Relaxed structures: I4/m Nb4N5(100) on P63mc InN(0001)B

3 cells of Nb4N5(100) on 8 of InN(0001)B, with [010] along [11-20]; the film is strained by +3.1% and −4.4% in the plane and +1.2% along its normal. The learned potential PET-MAD placed the film on the substrate, for up to three pairs of terminations. DFT then relaxed up to 6 Å on each side of the interface, with the rest of the substrate held and the rest of the film rigid, and the same atoms of each slab alone.

The interface (64 In, 124 N and 48 Nb atoms), relaxed in r2SCAN+rVV10:
236
Lattice="7.0808 0 0 0 12.2644 0 0 0 50.4" pbc="T T F"
N 1.773 3.069 6.765
N 5.313 9.201 6.765
In 0.16 2.138 7.916
In 3.386 2.135 7.917
In 1.773 4.931 7.915
In 3.7 8.27 7.916
In 6.926 8.268 7.917
In 5.314 11.063 7.915
N 5.313 1.023 8.393
N 1.773 7.155 8.393
In 5.312 5.112 8.552
In 1.771 11.244 8.552
N 1.772 1.009 8.866
N 3.554 4.098 8.867
N 7.07 4.101 8.864
N 5.312 7.142 8.866
N 0.014 10.231 8.867
N 3.529 10.233 8.864
In 5.312 1.023 10.717
In 1.771 7.155 10.717
In 1.77 1.05 11.016
In 0.024 4.076 11.014
In 3.516 4.074 11.015
In 5.31 7.183 11.016
In 3.564 10.208 11.014
In 7.056 10.207 11.015
N 3.585 2.019 11.603
N 7.036 2.022 11.604
N 5.31 5.111 11.626
N 1.769 5.161 11.605
N 0.045 8.151 11.603
N 3.496 8.154 11.604
N 1.77 11.243 11.626
N 5.31 11.293 11.605
In 0 2.044 13.781
In 3.54 2.044 13.781
In 1.77 5.11 13.781
In 5.311 5.11 13.781
In 0 8.176 13.781
In 3.54 8.176 13.781
In 1.77 11.242 13.781
In 5.311 11.242 13.781
N 1.77 1.022 14.475
N 5.311 1.022 14.475
N 0 4.088 14.475
N 3.54 4.088 14.475
N 1.77 7.154 14.475
N 5.311 7.154 14.475
N 0 10.22 14.475
N 3.54 10.22 14.475
In 1.77 1.022 16.642
In 5.311 1.022 16.642
In 0 4.088 16.642
In 3.54 4.088 16.642
In 1.77 7.154 16.642
In 5.311 7.154 16.642
In 0 10.22 16.642
In 3.54 10.22 16.642
N 0 2.044 17.337
N 3.54 2.044 17.337
N 1.77 5.11 17.337
N 5.311 5.11 17.337
N 0 8.176 17.337
N 3.54 8.176 17.337
N 1.77 11.242 17.337
N 5.311 11.242 17.337
In 0 2.044 19.504
In 3.54 2.044 19.504
In 1.77 5.11 19.504
In 5.311 5.11 19.504
In 0 8.176 19.504
In 3.54 8.176 19.504
In 1.77 11.242 19.504
In 5.311 11.242 19.504
N 1.77 1.022 20.198
N 5.311 1.022 20.198
N 0 4.088 20.198
N 3.54 4.088 20.198
N 1.77 7.154 20.198
N 5.311 7.154 20.198
N 0 10.22 20.198
N 3.54 10.22 20.198
In 1.77 1.022 22.366
In 5.311 1.022 22.366
In 0 4.088 22.366
In 3.54 4.088 22.366
In 1.77 7.154 22.366
In 5.311 7.154 22.366
In 0 10.22 22.366
In 3.54 10.22 22.366
N 0 2.044 23.06
N 3.54 2.044 23.06
N 1.77 5.11 23.06
N 5.311 5.11 23.06
N 0 8.176 23.06
N 3.54 8.176 23.06
N 1.77 11.242 23.06
N 5.311 11.242 23.06
In 3.537 1.999 25.213
In 0.025 2.115 25.208
In 1.771 5.117 25.248
In 0.006 8.136 25.246
In 3.539 8.179 25.238
In 1.689 11.244 25.201
In 5.34 11.226 25.171
In 5.317 5.095 25.252
N 5.354 1.026 25.783
N 3.508 10.27 25.771
N 1.755 1.01 25.872
N 3.539 4.037 25.906
N 1.794 7.161 25.973
N 5.302 7.157 25.952
N 7.054 10.163 26.002
N 7.077 4.122 26.057
In 5.596 0.786 27.914
In 3.591 10.585 27.865
In 1.506 1.112 28.05
In 3.547 3.875 28.07
In 5.13 6.931 28.131
In 1.691 7.211 28.19
In 6.79 10.37 28.183
In 0.534 4.023 28.266
N 3.614 1.562 28.588
N 3.595 8.556 28.615
N 1.651 11.226 28.833
N 6.196 9.123 29.881
N 6.08 0.983 30.121
N 6.441 4.801 30.079
Nb 3.993 1.095 30.429
Nb 4.616 5.064 30.445
Nb 4.027 9.063 30.422
Nb 1.948 11.157 30.765
N 4.019 11.187 30.753
N 4.119 3.062 30.905
N 4.163 7.027 30.878
N 1.994 1.025 31.062
N 2.026 9.071 31.068
N 2.119 5.047 31.296
Nb 7.071 9.121 31.539
Nb 7.051 0.938 31.672
Nb 2.178 3.023 31.736
Nb 2.204 7.061 31.666
Nb 0.168 5.016 31.903
N 0.193 11.14 32.055
N 0.016 2.958 32.239
N 0.046 7.11 32.181
N 5.118 5.051 32.7
N 5.163 9.16 32.668
N 5.117 0.91 32.777
Nb 4.703 11.169 32.836
Nb 4.925 2.997 32.866
Nb 4.9 7.088 32.871
N 2.839 11.161 33.382
N 2.854 2.971 33.542
N 2.858 7.111 33.512
N 0.646 5.035 34.117
Nb 1.042 11.156 34.128
N 0.631 0.899 34.155
N 0.635 9.155 34.16
Nb 0.711 2.947 34.322
Nb 0.776 7.117 34.284
N 5.773 11.159 34.772
Nb 5.698 5.048 34.932
N 5.825 7.098 34.943
Nb 5.698 9.154 34.95
Nb 5.687 0.895 34.963
N 5.807 2.973 34.963
Nb 3.693 2.983 35.408
Nb 3.684 7.09 35.405
Nb 3.607 11.163 35.394
N 3.55 0.943 35.646
N 3.553 5.035 35.633
N 3.553 9.126 35.646
Nb 1.323 0.941 36.244
Nb 1.323 5.029 36.244
Nb 1.323 9.117 36.244
N 1.607 2.988 36.288
N 1.607 7.076 36.288
N 1.607 11.164 36.288
N 6.455 0.943 36.952
N 6.455 5.031 36.952
N 6.455 9.119 36.952
N 4.22 2.992 37.611
N 4.22 7.08 37.611
N 4.22 11.168 37.611
Nb 4.497 0.95 37.654
Nb 4.497 5.038 37.654
Nb 4.497 9.126 37.654
N 2.231 0.952 38.253
N 2.231 5.04 38.253
N 2.231 9.128 38.253
Nb 2.183 2.99 38.483
Nb 2.183 7.078 38.483
Nb 2.183 11.166 38.483
Nb 0.102 0.949 38.936
Nb 0.102 5.037 38.936
Nb 0.102 9.125 38.936
N 0.049 2.991 39.016
N 0.049 7.079 39.016
N 0.049 11.167 39.016
Nb 5.003 2.992 39.648
Nb 5.003 7.08 39.648
Nb 5.003 11.168 39.648
N 5.135 0.949 39.748
N 5.135 5.037 39.748
N 5.135 9.125 39.748
N 2.973 2.984 40.406
N 2.973 7.072 40.406
N 2.973 11.161 40.406
Nb 0.965 2.991 41.048
Nb 0.965 7.079 41.048
Nb 0.965 11.167 41.048
N 0.715 0.946 41.158
N 0.715 5.034 41.158
N 0.715 9.122 41.158
N 5.787 2.995 41.713
N 5.787 7.083 41.713
N 5.787 11.171 41.713
Nb 5.797 0.952 42.244
Nb 3.665 2.991 42.22
Nb 5.797 5.041 42.244
Nb 3.665 7.079 42.22
Nb 5.797 9.129 42.244
Nb 3.665 11.167 42.22
N 3.753 0.948 42.758
N 3.753 5.036 42.758
N 3.753 9.124 42.758
Nb 1.545 0.948 43.004
Nb 1.545 5.036 43.004
Nb 1.545 9.124 43.004
N 1.753 2.991 43.103
N 1.753 7.079 43.103
N 1.753 11.168 43.103
N 6.819 0.951 43.759
N 6.819 5.039 43.759
N 6.819 9.127 43.759

The strained slab of I4/m Nb4N5(100) alone (60 N and 48 Nb atoms), relaxed in r2SCAN+rVV10:
108
Lattice="7.0808 0 0 0 12.2644 0 0 0 26.88" pbc="T T F"
N 4.084 3.009 6.898
N 4.084 7.097 6.898
N 4.084 11.185 6.898
Nb 4.033 0.965 7.186
Nb 4.034 5.053 7.186
Nb 4.034 9.141 7.186
N 1.997 0.965 7.368
N 1.997 5.053 7.368
N 1.997 9.141 7.368
Nb 2.107 3.009 7.873
Nb 2.107 7.097 7.873
Nb 2.107 11.185 7.873
N 7.032 3.008 8.144
N 7.032 7.096 8.144
N 7.032 11.185 8.144
Nb 0.051 0.965 8.365
Nb 0.051 5.053 8.365
Nb 0.051 9.141 8.365
Nb 5.016 3.009 8.879
Nb 5.016 7.097 8.878
Nb 5.016 11.185 8.878
N 4.923 0.964 9.043
N 4.922 5.053 9.043
N 4.922 9.141 9.043
N 2.842 3.009 9.697
N 2.842 7.097 9.697
N 2.842 11.185 9.697
N 0.471 0.964 10.392
Nb 0.819 3.008 10.352
N 0.471 5.052 10.392
Nb 0.819 7.096 10.352
N 0.471 9.14 10.392
Nb 0.819 11.184 10.352
N 5.665 3.009 10.999
N 5.664 7.097 10.999
N 5.665 11.185 10.999
Nb 5.524 0.964 11.23
Nb 5.524 5.053 11.23
Nb 5.524 9.141 11.23
Nb 3.51 3.009 11.609
Nb 3.51 7.098 11.608
Nb 3.51 11.186 11.608
N 3.407 0.966 11.839
N 3.407 5.054 11.839
N 3.407 9.142 11.839
Nb 1.177 0.962 12.445
Nb 1.177 5.05 12.445
Nb 1.177 9.138 12.445
N 1.46 3.008 12.49
N 1.46 7.096 12.49
N 1.46 11.184 12.49
N 6.308 0.963 13.153
N 6.308 5.051 13.153
N 6.308 9.139 13.153
N 4.074 3.013 13.813
N 4.074 7.101 13.813
N 4.074 11.189 13.813
Nb 4.35 0.97 13.856
Nb 4.35 5.058 13.856
Nb 4.35 9.146 13.856
N 2.084 0.972 14.455
N 2.084 5.06 14.455
N 2.084 9.149 14.455
Nb 2.037 3.011 14.685
Nb 2.037 7.099 14.685
Nb 2.037 11.187 14.685
Nb 7.037 0.969 15.137
Nb 7.037 5.057 15.137
Nb 7.037 9.145 15.137
N 6.983 3.012 15.217
N 6.983 7.1 15.217
N 6.983 11.188 15.217
N 4.989 0.969 15.95
Nb 4.856 3.012 15.85
N 4.989 5.057 15.95
Nb 4.856 7.1 15.85
N 4.989 9.145 15.95
Nb 4.856 11.188 15.85
N 2.827 3.005 16.607
N 2.827 7.093 16.607
N 2.827 11.181 16.607
Nb 0.818 3.011 17.25
Nb 0.818 7.099 17.25
Nb 0.818 11.187 17.25
N 0.569 0.966 17.36
N 0.569 5.054 17.36
N 0.569 9.143 17.36
N 5.64 3.015 17.915
N 5.64 7.103 17.915
N 5.64 11.191 17.915
Nb 5.651 0.973 18.446
Nb 3.519 3.011 18.422
Nb 5.651 5.061 18.446
Nb 3.519 7.099 18.422
Nb 5.651 9.149 18.446
Nb 3.519 11.187 18.422
N 3.607 0.968 18.96
N 3.607 5.056 18.96
N 3.607 9.145 18.96
Nb 1.399 0.968 19.206
Nb 1.399 5.056 19.206
Nb 1.399 9.144 19.206
N 1.607 3.012 19.305
N 1.607 7.1 19.305
N 1.607 11.188 19.305
N 6.673 0.971 19.96
N 6.673 5.059 19.96
N 6.673 9.147 19.96

The interface (64 In, 124 N and 48 Nb atoms), relaxed in r2SCAN+rVV10:
236
Lattice="7.0808 0 0 0 12.2644 0 0 0 50.4" pbc="T T F"
N 1.773 3.069 6.764
N 5.313 9.201 6.764
In 0.16 2.138 7.915
In 3.386 2.135 7.916
In 1.773 4.931 7.914
In 3.7 8.27 7.915
In 6.926 8.268 7.916
In 5.314 11.063 7.914
N 5.313 1.023 8.392
N 1.773 7.155 8.392
In 5.312 5.112 8.551
In 1.771 11.244 8.551
N 1.772 1.009 8.865
N 3.554 4.098 8.865
N 7.07 4.101 8.863
N 5.312 7.142 8.865
N 0.014 10.231 8.865
N 3.529 10.233 8.863
In 5.312 1.023 10.716
In 1.771 7.155 10.716
In 1.77 1.05 11.015
In 0.024 4.076 11.012
In 3.516 4.074 11.014
In 5.31 7.183 11.015
In 3.564 10.208 11.012
In 7.056 10.207 11.014
N 3.585 2.019 11.602
N 7.036 2.022 11.603
N 5.31 5.111 11.625
N 1.769 5.161 11.604
N 0.045 8.151 11.602
N 3.496 8.154 11.603
N 1.77 11.243 11.625
N 5.31 11.293 11.604
In 0 2.044 13.78
In 3.54 2.044 13.78
In 1.77 5.11 13.78
In 5.311 5.11 13.78
In 0 8.176 13.78
In 3.54 8.176 13.78
In 1.77 11.242 13.78
In 5.311 11.242 13.78
N 1.77 1.022 14.474
N 5.311 1.022 14.474
N 0 4.088 14.474
N 3.54 4.088 14.474
N 1.77 7.154 14.474
N 5.311 7.154 14.474
N 0 10.22 14.474
N 3.54 10.22 14.474
In 1.77 1.022 16.641
In 5.311 1.022 16.641
In 0 4.088 16.641
In 3.54 4.088 16.641
In 1.77 7.154 16.641
In 5.311 7.154 16.641
In 0 10.22 16.641
In 3.54 10.22 16.641
N 0 2.044 17.336
N 3.54 2.044 17.336
N 1.77 5.11 17.336
N 5.311 5.11 17.336
N 0 8.176 17.336
N 3.54 8.176 17.336
N 1.77 11.242 17.336
N 5.311 11.242 17.336
In 0 2.044 19.503
In 3.54 2.044 19.503
In 1.77 5.11 19.503
In 5.311 5.11 19.503
In 0 8.176 19.503
In 3.54 8.176 19.503
In 1.77 11.242 19.503
In 5.311 11.242 19.503
N 1.77 1.022 20.197
N 5.311 1.022 20.197
N 0 4.088 20.197
N 3.54 4.088 20.197
N 1.77 7.154 20.197
N 5.311 7.154 20.197
N 0 10.22 20.197
N 3.54 10.22 20.197
In 1.77 1.022 22.364
In 5.311 1.022 22.364
In 0 4.088 22.364
In 3.54 4.088 22.364
In 1.77 7.154 22.364
In 5.311 7.154 22.364
In 0 10.22 22.364
In 3.54 10.22 22.364
N 0 2.044 23.059
N 3.54 2.044 23.059
N 1.77 5.11 23.059
N 5.311 5.11 23.059
N 0 8.176 23.059
N 3.54 8.176 23.059
N 1.77 11.242 23.059
N 5.311 11.242 23.059
In 3.554 2.023 25.227
In 7.063 2.08 25.248
In 1.804 5.078 25.182
In 5.252 5.14 25.209
In 7.068 8.098 25.21
In 3.581 8.236 25.206
In 1.752 11.211 25.245
In 5.333 11.242 25.246
N 1.821 7.154 25.721
N 7.057 4.158 25.817
N 1.763 1.012 25.906
N 3.552 4.041 25.946
N 5.324 1.022 25.972
N 5.285 7.163 25.965
N 7.075 10.146 25.959
N 3.548 10.265 26.004
In 2.185 6.901 27.829
In 1.594 0.99 28.039
In 7.026 4.387 27.953
In 3.31 4.31 28.139
In 0.076 9.65 28.065
In 5.266 1.011 28.163
In 5.063 7.194 28.178
In 3.623 10.468 28.176
N 0.234 7.468 28.533
N 6.969 2.295 28.55
N 1.615 11.156 28.727
N 5.21 5.086 28.939
N 5.199 9.321 29.033
N 2.647 2.574 29.209
Nb 1.087 2.819 30.278
N 0.762 4.994 30.424
Nb 0.574 7.051 30.445
N 0.814 9.109 30.625
N 0.781 0.877 30.691
Nb 0.85 11.119 30.67
Nb 5.497 4.855 31.013
Nb 5.449 9.149 31.119
N 5.906 2.933 31.233
N 5.876 7.086 31.157
N 5.999 11.151 31.2
Nb 5.589 0.957 31.318
N 3.635 4.977 31.654
N 3.617 9.108 31.742
N 3.663 0.893 31.81
Nb 1.854 4.992 32.426
Nb 1.887 0.956 32.523
N 1.447 2.977 32.493
N 1.41 7.016 32.5
Nb 1.846 9.049 32.54
N 1.488 11.133 32.583
N 6.456 5.027 32.975
N 6.571 0.916 33.138
N 6.474 9.08 33.064
Nb 6.47 2.997 33.369
Nb 6.474 7.044 33.413
Nb 6.462 11.114 33.434
Nb 4.337 4.994 33.675
Nb 4.422 0.937 33.803
Nb 4.352 9.088 33.777
N 4.353 2.986 34.047
N 4.351 7.029 34.04
N 4.344 11.135 34.054
Nb 2.087 2.981 34.609
N 2.337 4.993 34.645
Nb 2.166 7.045 34.571
Nb 2.162 11.117 34.603
N 2.383 0.929 34.687
N 2.317 9.089 34.708
N 0.132 2.977 35.327
N 0.155 7.036 35.328
N 0.154 11.134 35.348
N 4.992 0.916 35.997
Nb 5.269 2.962 36.039
N 4.992 5.004 35.997
Nb 5.269 7.05 36.039
N 4.992 9.092 35.997
Nb 5.269 11.138 36.039
N 3.002 2.964 36.639
N 3.002 7.052 36.639
N 3.002 11.14 36.639
Nb 2.955 0.914 36.868
Nb 2.955 5.002 36.868
Nb 2.955 9.091 36.868
Nb 0.875 2.962 37.278
Nb 0.875 7.05 37.278
Nb 0.875 11.138 37.278
N 0.826 0.908 37.508
N 0.826 4.997 37.508
N 0.826 9.085 37.508
Nb 5.636 0.909 38.102
N 5.919 2.956 38.147
Nb 5.636 4.997 38.102
N 5.919 7.044 38.147
Nb 5.636 9.085 38.102
N 5.919 11.132 38.147
N 3.706 0.907 38.802
N 3.706 4.995 38.802
N 3.706 9.084 38.802
Nb 1.768 0.909 39.499
N 1.47 2.954 39.545
Nb 1.768 4.997 39.499
N 1.47 7.042 39.545
Nb 1.768 9.086 39.499
N 1.47 11.131 39.545
N 6.556 0.909 40.075
N 6.556 4.997 40.075
N 6.556 9.085 40.075
Nb 6.473 2.954 40.267
Nb 6.473 7.043 40.267
Nb 6.473 11.131 40.267
Nb 4.459 0.912 40.787
Nb 4.459 5 40.787
Nb 4.459 9.088 40.787
N 4.343 2.955 40.91
N 4.343 7.044 40.91
N 4.343 11.132 40.91
N 2.352 0.909 41.58
N 2.352 4.997 41.58
N 2.352 9.085 41.58
Nb 1.888 2.953 41.736
Nb 1.888 7.041 41.736
Nb 1.888 11.129 41.736
N 0.094 2.952 42.33
N 0.094 7.04 42.33
N 0.094 11.128 42.33
Nb 5.194 2.953 42.765
Nb 5.194 7.041 42.765
Nb 5.194 11.129 42.765
N 5.042 0.909 43.016
N 5.042 4.997 43.016
N 5.042 9.085 43.016
Nb 3.101 0.914 43.425
Nb 3.101 5.002 43.425
Nb 3.101 9.09 43.425
N 2.998 2.954 43.654
N 2.998 7.043 43.654
N 2.998 11.131 43.654

The strained slab of I4/m Nb4N5(100) alone (60 N and 48 Nb atoms), relaxed in r2SCAN+rVV10:
108
Lattice="7.0808 0 0 0 12.2644 0 0 0 26.88" pbc="T T F"
N 0.903 0.92 6.77
N 0.903 5.008 6.77
N 0.903 9.097 6.77
Nb 0.798 2.964 7.034
Nb 0.798 7.053 7.034
Nb 0.798 11.141 7.034
N 5.962 2.964 7.353
N 5.961 7.052 7.353
N 5.961 11.14 7.353
Nb 5.662 0.92 7.694
Nb 5.663 5.009 7.694
Nb 5.662 9.097 7.694
N 3.728 0.92 8.114
N 3.728 5.009 8.114
N 3.728 9.097 8.114
Nb 1.95 0.92 8.804
Nb 1.95 5.009 8.803
Nb 1.95 9.097 8.803
N 1.484 2.964 8.932
N 1.484 7.053 8.933
N 1.484 11.141 8.933
N 6.609 0.92 9.587
Nb 6.449 2.964 9.636
N 6.609 5.008 9.587
Nb 6.449 7.052 9.635
N 6.609 9.096 9.587
Nb 6.449 11.14 9.635
Nb 4.463 0.92 10.133
Nb 4.463 5.008 10.133
Nb 4.463 9.096 10.133
N 4.392 2.965 10.423
N 4.392 7.053 10.423
N 4.392 11.141 10.423
N 2.411 0.92 10.984
Nb 2.062 2.964 11.035
N 2.411 5.009 10.984
Nb 2.062 7.053 11.035
N 2.411 9.097 10.984
Nb 2.062 11.141 11.035
N 0.122 2.964 11.681
N 0.122 7.052 11.681
N 0.122 11.14 11.681
N 5.019 0.92 12.363
Nb 5.295 2.966 12.406
N 5.019 5.008 12.363
Nb 5.295 7.054 12.406
N 5.019 9.096 12.363
Nb 5.295 11.142 12.406
N 3.029 2.968 13.005
N 3.029 7.056 13.005
N 3.029 11.144 13.005
Nb 2.982 0.918 13.235
Nb 2.982 5.006 13.235
Nb 2.982 9.094 13.235
Nb 0.902 2.965 13.644
Nb 0.902 7.053 13.644
Nb 0.902 11.142 13.644
N 0.853 0.912 13.874
N 0.853 5 13.874
N 0.853 9.088 13.874
Nb 5.662 0.913 14.468
N 5.946 2.959 14.513
Nb 5.662 5.001 14.468
N 5.946 7.048 14.513
Nb 5.662 9.089 14.468
N 5.946 11.136 14.513
N 3.732 0.911 15.168
N 3.732 4.999 15.168
N 3.732 9.087 15.168
Nb 1.794 0.913 15.866
N 1.496 2.958 15.911
Nb 1.794 5.001 15.866
N 1.496 7.046 15.911
Nb 1.794 9.089 15.866
N 1.496 11.134 15.911
N 6.582 0.912 16.441
N 6.582 5 16.441
N 6.582 9.089 16.441
Nb 6.499 2.958 16.634
Nb 6.499 7.046 16.634
Nb 6.499 11.134 16.634
Nb 4.485 0.915 17.154
Nb 4.485 5.003 17.154
Nb 4.485 9.091 17.154
N 4.37 2.959 17.276
N 4.37 7.047 17.276
N 4.37 11.135 17.276
N 2.378 0.912 17.946
N 2.378 5 17.946
N 2.378 9.089 17.946
Nb 1.915 2.957 18.102
Nb 1.915 7.045 18.102
Nb 1.915 11.133 18.102
N 0.121 2.955 18.696
N 0.121 7.044 18.696
N 0.121 11.132 18.696
Nb 5.221 2.956 19.132
Nb 5.221 7.045 19.132
Nb 5.221 11.133 19.132
N 5.068 0.912 19.382
N 5.068 5 19.382
N 5.068 9.088 19.382
Nb 3.128 0.917 19.791
Nb 3.128 5.005 19.791
Nb 3.128 9.093 19.791
N 3.025 2.958 20.02
N 3.025 7.046 20.02
N 3.025 11.134 20.02

The interface (64 In, 124 N and 48 Nb atoms), relaxed in r2SCAN+rVV10:
236
Lattice="7.0808 0 0 0 12.2644 0 0 0 50.4" pbc="T T F"
In 1.82 0.994 7.215
In 5.258 0.995 7.219
In 0.003 4.152 7.218
In 1.717 7.127 7.219
In 5.361 7.126 7.215
In 3.543 10.284 7.218
N 7.08 2.046 7.536
N 3.538 2.089 7.535
N 1.81 5.092 7.532
N 5.274 5.089 7.532
N 3.539 8.178 7.536
N 7.079 8.221 7.535
N 1.734 11.221 7.532
N 5.351 11.224 7.532
In 3.54 2.089 9.691
In 1.809 5.09 9.689
In 5.272 5.088 9.69
In -0.001 8.221 9.691
In 1.732 11.22 9.69
In 5.349 11.222 9.689
In 0 2.046 9.818
In 3.541 8.178 9.818
N 1.778 1.018 10.394
N 5.302 1.019 10.393
N 0.001 4.099 10.394
N 3.539 4.089 10.439
N 1.762 7.151 10.393
N 5.319 7.151 10.394
N 3.541 10.231 10.394
N 7.08 10.221 10.439
In 1.77 1.022 12.572
In 5.311 1.022 12.572
In 0 4.088 12.572
In 3.54 4.088 12.572
In 1.77 7.154 12.572
In 5.311 7.154 12.572
In 0 10.22 12.572
In 3.54 10.22 12.572
N 0 2.044 13.266
N 3.54 2.044 13.266
N 1.77 5.11 13.266
N 5.311 5.11 13.266
N 0 8.176 13.266
N 3.54 8.176 13.266
N 1.77 11.242 13.266
N 5.311 11.242 13.266
In 0 2.044 15.433
In 3.54 2.044 15.433
In 1.77 5.11 15.433
In 5.311 5.11 15.433
In 0 8.176 15.433
In 3.54 8.176 15.433
In 1.77 11.242 15.433
In 5.311 11.242 15.433
N 1.77 1.022 16.128
N 5.311 1.022 16.128
N 0 4.088 16.128
N 3.54 4.088 16.128
N 1.77 7.154 16.128
N 5.311 7.154 16.128
N 0 10.22 16.128
N 3.54 10.22 16.128
In 1.77 1.022 18.295
In 5.311 1.022 18.295
In 0 4.088 18.295
In 3.54 4.088 18.295
In 1.77 7.154 18.295
In 5.311 7.154 18.295
In 0 10.22 18.295
In 3.54 10.22 18.295
N 0 2.044 18.989
N 3.54 2.044 18.989
N 1.77 5.11 18.989
N 5.311 5.11 18.989
N 0 8.176 18.989
N 3.54 8.176 18.989
N 1.77 11.242 18.989
N 5.311 11.242 18.989
In 0 2.044 21.156
In 3.54 2.044 21.156
In 1.77 5.11 21.156
In 5.311 5.11 21.156
In 0 8.176 21.156
In 3.54 8.176 21.156
In 1.77 11.242 21.156
In 5.311 11.242 21.156
N 1.77 1.022 21.851
N 5.311 1.022 21.851
N 0 4.088 21.851
N 3.54 4.088 21.851
N 1.77 7.154 21.851
N 5.311 7.154 21.851
N 0 10.22 21.851
N 3.54 10.22 21.851
In 1.774 0.959 23.958
In 5.358 0.968 23.963
In 3.532 4.128 23.997
In 7.037 4.135 24.01
In 1.8 7.12 24.009
In 5.292 7.168 24.023
In 3.505 10.245 24.027
In 0.004 10.217 24.076
N 3.556 2.028 24.477
N 0.038 2.054 24.577
N 0.031 8.129 24.682
N 1.749 5.08 24.787
N 5.269 5.145 24.806
N 3.52 8.204 24.775
N 5.282 11.23 24.757
N 1.764 11.261 24.876
In 3.665 1.96 26.543
In 0.11 2.037 26.68
In 0.116 8.046 26.811
In 1.726 4.861 26.941
In 3.555 8.299 26.927
In 5.271 11.324 26.941
In 5.231 5.223 27.004
In 1.694 11.271 27.107
N 5.416 1.126 27.441
N 6.997 10.107 27.461
N 3.54 3.804 27.639
N 6.916 3.992 27.636
N 1.885 1.262 27.697
N 1.925 6.943 27.709
N 5.328 7.334 27.75
N 3.49 10.323 27.97
In 5.472 2.809 28.967
In 5.693 9.168 29.092
Nb 2.526 2.24 29.338
Nb 2.5 6.562 29.546
N 3.115 0.541 30.173
N 3.092 8.321 30.231
Nb 3.111 10.542 30.201
N 2.975 4.599 30.28
N 0.898 2.425 30.462
N 0.793 6.495 30.528
N 1.133 10.609 30.641
Nb 1.145 0.385 31.14
Nb 1.042 4.473 31.182
Nb 1.106 8.519 31.183
N 6.05 0.325 31.517
N 5.947 4.438 31.529
Nb 6.24 10.52 31.527
Nb 6.209 2.401 31.695
N 5.986 8.494 31.685
Nb 6.187 6.454 31.787
Nb 3.905 0.339 32.137
Nb 3.808 4.406 32.1
Nb 3.793 8.539 32.231
N 4.076 10.567 32.195
N 4.167 2.431 32.363
N 4.173 6.447 32.368
N 1.934 0.363 32.958
N 1.877 4.429 32.967
N 1.883 8.509 33.013
Nb 6.975 0.351 33.624
N 6.668 2.376 33.745
Nb 6.888 4.426 33.664
N 6.688 6.504 33.737
Nb 6.953 8.569 33.654
N 6.613 10.6 33.7
N 4.724 0.356 34.254
N 4.716 4.441 34.296
N 4.722 8.535 34.3
Nb 4.617 2.402 34.531
Nb 4.616 6.484 34.527
Nb 4.606 10.576 34.541
Nb 2.617 0.352 34.924
Nb 2.606 4.439 34.911
Nb 2.627 8.535 34.982
N 2.492 2.396 35.122
N 2.49 6.48 35.123
N 2.477 10.579 35.11
N 0.549 0.353 35.796
Nb 0.266 2.395 35.751
N 0.549 4.441 35.796
Nb 0.266 6.483 35.751
N 0.549 8.529 35.796
Nb 0.266 10.571 35.751
N 5.397 2.396 36.459
N 5.397 6.484 36.459
N 5.397 10.572 36.459
N 3.163 0.357 37.119
N 3.163 4.446 37.119
N 3.163 8.534 37.119
Nb 3.439 2.403 37.162
Nb 3.439 6.491 37.162
Nb 3.439 10.579 37.162
N 1.173 2.405 37.761
N 1.173 6.493 37.761
N 1.173 10.582 37.761
Nb 1.126 0.355 37.99
Nb 1.126 4.444 37.99
Nb 1.126 8.532 37.99
Nb 6.126 2.402 38.443
Nb 6.126 6.49 38.443
Nb 6.126 10.578 38.443
N 6.072 0.356 38.523
N 6.072 4.444 38.523
N 6.072 8.533 38.523
Nb 3.945 0.357 39.156
Nb 3.945 4.445 39.156
Nb 3.945 8.533 39.156
N 4.078 2.402 39.255
N 4.078 6.49 39.255
N 4.078 10.578 39.255
N 1.916 0.35 39.913
N 1.916 4.438 39.913
N 1.916 8.526 39.913
Nb 6.988 0.356 40.555
Nb 6.988 4.444 40.555
Nb 6.988 8.532 40.555
N 6.738 2.399 40.666
N 6.738 6.487 40.666
N 6.738 10.576 40.666
N 4.729 0.36 41.221
N 4.729 4.448 41.221
N 4.729 8.536 41.221
Nb 2.607 0.356 41.727
Nb 2.607 4.444 41.727
Nb 2.607 8.532 41.727
Nb 4.739 2.406 41.752
Nb 4.739 6.494 41.752
Nb 4.739 10.582 41.752
N 2.695 2.401 42.266
N 2.695 6.489 42.266
N 2.695 10.578 42.266
Nb 0.488 2.401 42.511
Nb 0.488 6.489 42.511
Nb 0.488 10.577 42.511
N 0.695 0.356 42.611
N 0.695 4.445 42.611
N 0.695 8.533 42.611
N 5.761 2.404 43.266
N 5.761 6.492 43.266
N 5.761 10.58 43.266
